Relaxed structures from a DFT study of HCl adsorbed on hydroxylated MgO(111), with 13.1 bridging OH per nm²

They can include metastable forms and reference structures, such as a clean host or a free molecule. Learned potentials proposed many of the starting structures, and made any amorphous part.

A slab (ClH25Mg36O48), relaxed in r2SCAN+rVV10 with the first 36 atoms held:
110
Lattice="10.2758 0 0 -5.1379 8.8991 0 0 0 26" pbc="T T F"
H 0.854 1.482 5
H 5.992 1.482 5
H 3.423 2.966 5
H 8.561 2.966 5
H 0.854 4.449 5
H 5.992 4.449 5
H -1.714 5.932 5
H 3.423 5.932 5
H 0.854 7.415 5
H 5.992 7.415 5
H -1.714 8.898 5
H 3.424 8.898 5
O 0.855 1.48 5.954
O 5.993 1.48 5.954
O 3.424 2.963 5.954
O 8.562 2.963 5.954
O 0.855 4.446 5.954
O 5.993 4.446 5.954
O -1.714 5.929 5.954
O 3.424 5.929 5.954
O 0.855 7.412 5.954
O 5.993 7.412 5.954
O -1.714 8.896 5.954
O 3.424 8.896 5.954
Mg 2.567 1.48 7.016
Mg 7.705 1.48 7.016
Mg -0.002 2.963 7.016
Mg 5.136 2.963 7.016
Mg 2.567 4.446 7.016
Mg 7.705 4.446 7.016
Mg -0.002 5.93 7.016
Mg 5.136 5.93 7.016
Mg -2.57 7.413 7.016
Mg 2.567 7.413 7.016
Mg -0.002 8.896 7.016
Mg 5.136 8.896 7.016
O 6.851 0.001 8.241
O 4.279 1.48 8.236
O 9.415 1.478 8.238
O 1.709 2.963 8.235
O 6.848 2.96 8.238
O -0.859 4.445 8.231
O 4.279 4.447 8.233
O 1.714 5.932 8.23
O 6.849 5.928 8.235
O -0.858 7.417 8.23
O 4.28 7.413 8.236
O -3.426 8.895 8.233
Mg 0.866 1.476 9.441
Mg 8.559 2.959 9.435
Mg 0.864 4.451 9.436
Mg 5.983 4.454 9.441
Mg -1.716 5.94 9.436
Mg 3.422 8.888 9.45
Mg 5.986 1.474 9.45
Mg 3.422 2.965 9.455
Mg 3.422 5.93 9.456
Mg 0.856 7.415 9.454
Mg 5.995 7.412 9.454
Mg -1.713 8.895 9.456
O 0.002 5.936 10.624
O 5.14 0 10.667
O 2.566 1.48 10.661
O 7.713 1.494 10.701
O -0.022 2.96 10.657
O 5.129 2.967 10.652
O 2.562 4.447 10.658
O 7.712 4.427 10.657
O 5.137 5.928 10.661
O -2.568 7.408 10.658
O 2.568 7.418 10.667
O -5.133 8.892 10.651
Mg -0.803 1.452 11.824
Mg 6.797 2.997 11.826
Mg -0.835 4.486 11.787
Mg 4.282 1.478 11.89
Mg 1.718 2.971 11.898
Mg 4.274 4.46 11.906
Mg -3.424 5.939 11.897
Mg 1.7 5.916 11.901
Mg -0.864 7.396 11.901
Mg 4.277 7.414 11.89
Mg -3.413 8.898 11.904
Mg 1.7 8.877 11.91
O 0.848 1.489 12.932
O 3.437 2.962 12.942
O 0.808 4.423 12.913
O 6.004 4.446 12.933
O -1.711 5.878 12.911
O 3.414 5.946 12.946
O 0.849 7.402 12.947
O 5.984 7.424 12.941
O -1.697 8.896 12.946
O 8.562 0.054 12.956
O 6.041 1.508 12.955
O 8.489 2.84 13.181
H 8.039 2.05 13.537
H 5.817 1.51 13.885
H 0.783 1.586 13.881
H 3.354 2.991 13.893
H 0.588 4.436 13.854
H 6.121 4.442 13.882
H -1.592 5.699 13.853
H 3.378 5.881 13.898
H 0.786 7.293 13.895
H -4.222 7.367 13.892
H -1.737 8.833 13.898
H 3.541 8.758 13.884
H -1.489 3.368 14.039
Cl -0.988 4.253 15.529

A slab (ClH25Mg36O48), relaxed in r2SCAN+rVV10 with the first 36 atoms held:
110
Lattice="10.2758 0 0 -5.1379 8.8991 0 0 0 26" pbc="T T F"
H 0.854 1.482 5
H 5.992 1.482 5
H 3.423 2.966 5
H 8.561 2.966 5
H 0.854 4.449 5
H 5.992 4.449 5
H -1.714 5.932 5
H 3.423 5.932 5
H 0.854 7.415 5
H 5.992 7.415 5
H -1.714 8.898 5
H 3.424 8.898 5
O 0.855 1.48 5.954
O 5.993 1.48 5.954
O 3.424 2.963 5.954
O 8.562 2.963 5.954
O 0.855 4.446 5.954
O 5.993 4.446 5.954
O -1.714 5.929 5.954
O 3.424 5.929 5.954
O 0.855 7.412 5.954
O 5.993 7.412 5.954
O -1.714 8.896 5.954
O 3.424 8.896 5.954
Mg 2.567 1.48 7.016
Mg 7.705 1.48 7.016
Mg -0.002 2.963 7.016
Mg 5.136 2.963 7.016
Mg 2.567 4.446 7.016
Mg 7.705 4.446 7.016
Mg -0.002 5.93 7.016
Mg 5.136 5.93 7.016
Mg -2.57 7.413 7.016
Mg 2.567 7.413 7.016
Mg -0.002 8.896 7.016
Mg 5.136 8.896 7.016
O 4.28 1.48 8.235
O 9.418 1.48 8.234
O 1.711 2.963 8.235
O 6.849 2.963 8.235
O -0.858 4.447 8.235
O 4.28 4.446 8.234
O 1.71 5.93 8.235
O 6.849 5.93 8.235
O -0.858 7.412 8.235
O 4.28 7.413 8.234
O -3.427 8.896 8.234
O 1.711 8.896 8.235
Mg 0.854 1.479 9.447
Mg 5.992 1.48 9.447
Mg 3.424 2.963 9.446
Mg 8.561 2.963 9.447
Mg 0.854 4.447 9.448
Mg 5.992 4.446 9.446
Mg -1.714 5.929 9.448
Mg 3.423 5.929 9.447
Mg 0.854 7.413 9.448
Mg 5.992 7.413 9.446
Mg -1.714 8.896 9.447
Mg 3.424 8.896 9.447
O 2.568 1.479 10.659
O 7.705 1.481 10.66
O -0.003 2.962 10.658
O 5.136 2.963 10.66
O 2.568 4.446 10.658
O 7.704 4.445 10.658
O -0.002 5.929 10.666
O 5.135 5.929 10.659
O -2.571 7.414 10.658
O 2.568 7.413 10.658
O -0.002 8.896 10.659
O 5.136 8.896 10.66
Mg 4.28 1.479 11.879
Mg 9.418 1.48 11.879
Mg 1.711 2.962 11.871
Mg 6.849 2.963 11.879
Mg -0.858 4.446 11.883
Mg 4.279 4.447 11.879
Mg 1.711 5.929 11.882
Mg 6.847 5.929 11.871
Mg -0.859 7.413 11.882
Mg 4.279 7.412 11.879
Mg -3.427 8.896 11.879
Mg 1.711 8.896 11.873
O 0.855 1.482 12.94
O 5.992 1.479 12.94
O 3.422 2.964 12.94
O 8.561 2.962 12.943
O 0.857 4.442 12.939
O 5.993 4.447 12.94
O -1.719 5.93 12.939
O 3.424 5.929 12.942
O 0.856 7.416 12.94
O 5.994 7.412 12.94
O -1.715 8.897 12.942
O 3.422 8.895 12.94
H 8.56 0.005 13.894
H 0.861 1.476 13.893
H 6 1.483 13.894
H -1.699 2.991 13.896
H 3.424 2.954 13.893
H 0.895 4.379 13.889
H 5.984 4.45 13.893
H -1.797 5.93 13.889
H 3.394 5.929 13.896
H 5.984 7.409 13.893
H 0.885 7.466 13.891
H -1.7 8.871 13.896
Cl -0.032 5.887 15.895
H -0.03 5.878 17.176

A slab (ClH25Mg36O48), relaxed in r2SCAN+rVV10 with the first 36 atoms held:
110
Lattice="10.2758 0 0 -5.1379 8.8991 0 0 0 26" pbc="T T F"
H 0.854 1.482 5
H 5.992 1.482 5
H 3.423 2.966 5
H 8.561 2.966 5
H 0.854 4.449 5
H 5.992 4.449 5
H -1.714 5.932 5
H 3.423 5.932 5
H 0.854 7.415 5
H 5.992 7.415 5
H -1.714 8.898 5
H 3.424 8.898 5
O 0.855 1.48 5.954
O 5.993 1.48 5.954
O 3.424 2.963 5.954
O 8.562 2.963 5.954
O 0.855 4.446 5.954
O 5.993 4.446 5.954
O -1.714 5.929 5.954
O 3.424 5.929 5.954
O 0.855 7.412 5.954
O 5.993 7.412 5.954
O -1.714 8.896 5.954
O 3.424 8.896 5.954
Mg 2.567 1.48 7.016
Mg 7.705 1.48 7.016
Mg -0.002 2.963 7.016
Mg 5.136 2.963 7.016
Mg 2.567 4.446 7.016
Mg 7.705 4.446 7.016
Mg -0.002 5.93 7.016
Mg 5.136 5.93 7.016
Mg -2.57 7.413 7.016
Mg 2.567 7.413 7.016
Mg -0.002 8.896 7.016
Mg 5.136 8.896 7.016
O 4.28 1.48 8.236
O 9.418 1.476 8.23
O 1.714 2.961 8.23
O 6.85 2.965 8.235
O -0.859 4.448 8.231
O 4.279 4.446 8.233
O 1.708 5.93 8.235
O 6.848 5.933 8.238
O -0.861 7.415 8.238
O 4.279 7.412 8.236
O -3.424 8.892 8.241
O 1.711 8.896 8.233
Mg 3.422 0.004 9.45
Mg 8.56 2.952 9.436
Mg 0.864 4.441 9.436
Mg 5.983 4.439 9.441
Mg -1.717 5.933 9.435
Mg 0.866 7.416 9.441
Mg 5.987 7.418 9.45
Mg 0.856 1.478 9.453
Mg 5.995 1.481 9.454
Mg 3.422 2.962 9.456
Mg 3.421 5.928 9.454
Mg 3.425 8.897 9.456
O 0.002 2.957 10.624
O 5.143 0 10.651
O 2.568 1.474 10.666
O 7.708 1.484 10.657
O 5.137 2.964 10.66
O 2.562 4.446 10.657
O -2.564 4.465 10.656
O -0.022 5.932 10.657
O 5.129 5.925 10.651
O -2.562 7.398 10.7
O 2.566 7.412 10.66
O 5.141 8.892 10.666
Mg -0.836 4.407 11.787
Mg 6.797 5.895 11.825
Mg -0.803 7.44 11.824
Mg 1.7 0.015 11.909
Mg -0.864 1.496 11.9
Mg 4.277 1.478 11.889
Mg 1.7 2.976 11.9
Mg 6.852 2.953 11.896
Mg 4.275 4.432 11.904
Mg 1.718 5.921 11.897
Mg 4.282 7.414 11.889
Mg 1.725 8.893 11.904
O 0.849 1.489 12.947
O 5.984 1.468 12.94
O 3.414 2.946 12.945
O -1.711 3.013 12.91
O 6.003 4.446 12.932
O 0.808 4.468 12.911
O 3.437 5.93 12.94
O 0.849 7.403 12.931
O 3.442 8.895 12.945
O -4.235 7.383 12.954
O -1.714 8.838 12.955
O -1.785 6.05 13.18
H -2.235 6.838 13.538
H 3.538 0.136 13.883
H 8.542 0.059 13.898
H 6.055 1.524 13.891
H 0.784 1.599 13.894
H 3.38 3.011 13.898
H -1.593 3.193 13.852
H 6.121 4.45 13.88
H 0.593 4.453 13.853
H 3.356 5.898 13.891
H 0.788 7.307 13.881
H 5.817 7.381 13.884
H -1.484 5.523 14.038
Cl -0.982 4.641 15.526

A slab (ClH25Mg36O48), relaxed in r2SCAN+rVV10 with the first 36 atoms held:
110
Lattice="10.2758 0 0 -5.1379 8.8991 0 0 0 26" pbc="T T F"
H 0.854 1.482 5
H 5.992 1.482 5
H 3.423 2.966 5
H 8.561 2.966 5
H 0.854 4.449 5
H 5.992 4.449 5
H -1.714 5.932 5
H 3.423 5.932 5
H 0.854 7.415 5
H 5.992 7.415 5
H -1.714 8.898 5
H 3.424 8.898 5
O 0.855 1.48 5.954
O 5.993 1.48 5.954
O 3.424 2.963 5.954
O 8.562 2.963 5.954
O 0.855 4.446 5.954
O 5.993 4.446 5.954
O -1.714 5.929 5.954
O 3.424 5.929 5.954
O 0.855 7.412 5.954
O 5.993 7.412 5.954
O -1.714 8.896 5.954
O 3.424 8.896 5.954
Mg 2.567 1.48 7.016
Mg 7.705 1.48 7.016
Mg -0.002 2.963 7.016
Mg 5.136 2.963 7.016
Mg 2.567 4.446 7.016
Mg 7.705 4.446 7.016
Mg -0.002 5.93 7.016
Mg 5.136 5.93 7.016
Mg -2.57 7.413 7.016
Mg 2.567 7.413 7.016
Mg -0.002 8.896 7.016
Mg 5.136 8.896 7.016
O 6.851 -0.001 8.235
O 4.281 1.482 8.232
O 9.416 1.481 8.234
O 1.711 2.963 8.231
O 6.851 2.967 8.241
O -0.859 4.446 8.239
O 4.278 4.446 8.234
O 1.708 5.931 8.237
O 6.849 5.926 8.235
O -0.857 7.412 8.232
O 4.277 7.413 8.233
O -3.426 8.893 8.233
Mg 3.424 0.004 9.441
Mg 0.857 1.477 9.448
Mg 8.556 2.954 9.444
Mg 0.871 4.444 9.436
Mg 5.984 4.442 9.449
Mg -1.719 5.93 9.434
Mg 0.863 7.419 9.444
Mg 5.983 7.417 9.441
Mg 5.991 1.482 9.458
Mg 3.426 2.962 9.456
Mg 3.422 5.932 9.457
Mg 3.421 8.896 9.457
O 0.005 2.956 10.646
O 5.128 5.934 10.646
O 0.001 8.898 10.642
O 2.568 1.478 10.651
O 7.706 1.489 10.673
O 5.139 2.967 10.664
O 2.563 4.448 10.661
O -2.556 4.457 10.694
O -0.017 5.93 10.666
O -2.562 7.389 10.652
O 2.559 7.416 10.668
O 5.134 8.898 10.651
Mg -0.794 4.418 11.788
Mg 6.79 5.954 11.835
Mg -0.845 7.44 11.817
Mg 1.705 0.003 11.878
Mg 4.27 1.464 11.907
Mg 9.413 1.489 11.883
Mg 1.724 2.958 11.899
Mg 6.832 2.958 11.91
Mg 4.274 4.445 11.894
Mg 1.721 5.938 11.906
Mg 4.283 7.43 11.911
Mg 1.702 8.89 11.909
O 8.553 0.028 12.95
O 0.838 1.494 12.94
O 5.99 1.477 12.947
O 3.428 2.961 12.946
O 0.837 4.455 12.92
O 6.005 4.469 12.941
O 3.429 5.936 12.943
O -4.275 7.419 12.929
O 0.806 7.393 12.935
O -1.718 8.849 12.906
O -1.718 3.071 12.971
O -1.817 5.841 13.186
H -2.036 4.944 13.513
H 0.936 1.356 13.881
H 5.928 1.436 13.9
H -1.576 2.803 13.879
H 3.412 2.905 13.899
H 0.8 4.467 13.874
H 5.899 4.558 13.886
H 3.45 5.955 13.898
H -4.047 7.423 13.866
H 0.676 7.429 13.882
H -1.805 8.685 13.856
H 3.469 8.844 13.9
H -1.94 6.432 14.047
Cl -2.33 7.344 15.553
